Relaxed surfaces of Ba2AuPt5 (P2/m)

Miller indices refer to the conventional cell with roughly a = 8.0 Å, b = 4.6 Å, c = 6.0 Å, beta = 116.2°. A slab's termination, or an adsorbate's site, needn't be the most stable one. Unless it was free, the lattice is the bulk crystal's, which may come from another functional.

A (001) slab (6 Au, 12 Ba and 30 Pt atoms), relaxed in r2SCAN:
48
Lattice="7.9983 0 0 0 9.2436 0 0 0 32.0715" pbc="T T F"
Ba 2.667 6.839 8.21
Ba 0.752 2.22 8.281
Pt 6.629 2.213 10.433
Pt 2.611 4.508 10.394
Pt 6.672 6.835 10.357
Pt 2.611 9.162 10.395
Au 5.304 4.524 10.536
Au 5.304 9.147 10.538
Pt 3.945 2.214 10.609
Pt 7.981 4.53 10.659
Pt 7.981 9.141 10.659
Pt 1.28 6.835 10.794
Pt 3.995 6.835 10.752
Pt 1.321 2.213 10.993
Ba 6.626 2.213 13.34
Ba 2.694 4.515 13.331
Ba 6.692 6.834 13.264
Ba 2.693 9.153 13.332
Pt 1.393 2.214 15.839
Pt 5.346 4.524 15.8
Pt 1.389 6.836 15.783
Pt 5.345 9.148 15.801
Au 0.038 4.525 16.035
Pt 4.037 6.836 16.012
Au 0.038 9.147 16.036
Pt 4.037 2.214 16.06
Pt 6.681 6.836 16.232
Pt 6.685 2.214 16.289
Pt 2.729 4.526 16.271
Pt 2.729 9.146 16.272
Ba 5.381 4.531 18.739
Ba 1.449 6.834 18.731
Ba 5.381 9.137 18.74
Ba 1.382 2.212 18.807
Pt 6.753 6.835 21.079
Pt 4.08 2.213 21.32
Pt 6.794 2.213 21.277
Pt 0.093 4.519 21.412
Pt 0.093 9.152 21.412
Au 2.771 4.525 21.534
Pt 4.129 6.835 21.462
Au 2.771 9.146 21.535
Pt 1.445 6.835 21.638
Pt 1.403 2.214 21.715
Pt 5.463 4.541 21.676
Pt 5.463 9.13 21.678
Ba 7.322 6.842 23.79
Ba 5.408 2.217 23.862

A (001) slab (3 Au, 6 Ba and 15 Pt atoms), relaxed in r2SCAN with the first 8 atoms held:
24
Lattice="4.6218 0 0 0 7.9983 0 0 0 29.6016" pbc="T T F"
Pt 2.311 1.393 13.324
Pt 0 5.346 13.327
Au 0 0.038 13.566
Pt 2.311 4.037 13.566
Pt 0 2.729 13.805
Pt 2.311 6.681 13.808
Ba 2.311 1.384 16.278
Ba 0 5.383 16.278
Pt 0 2.616 7.927
Pt 2.311 6.676 7.911
Au 0 5.311 8.103
Pt 0 0.003 8.219
Pt 2.311 3.954 8.22
Pt 2.311 1.311 8.34
Ba 0 2.66 10.792
Ba 2.311 6.693 10.776
Pt 0 0.019 18.649
Pt 2.311 4.079 18.611
Au 0 2.711 18.963
Pt 2.311 6.718 19.107
Pt 2.311 1.366 19.347
Pt 0 5.404 19.313
Ba 0 0.005 21.448
Ba 2.311 4.079 21.406
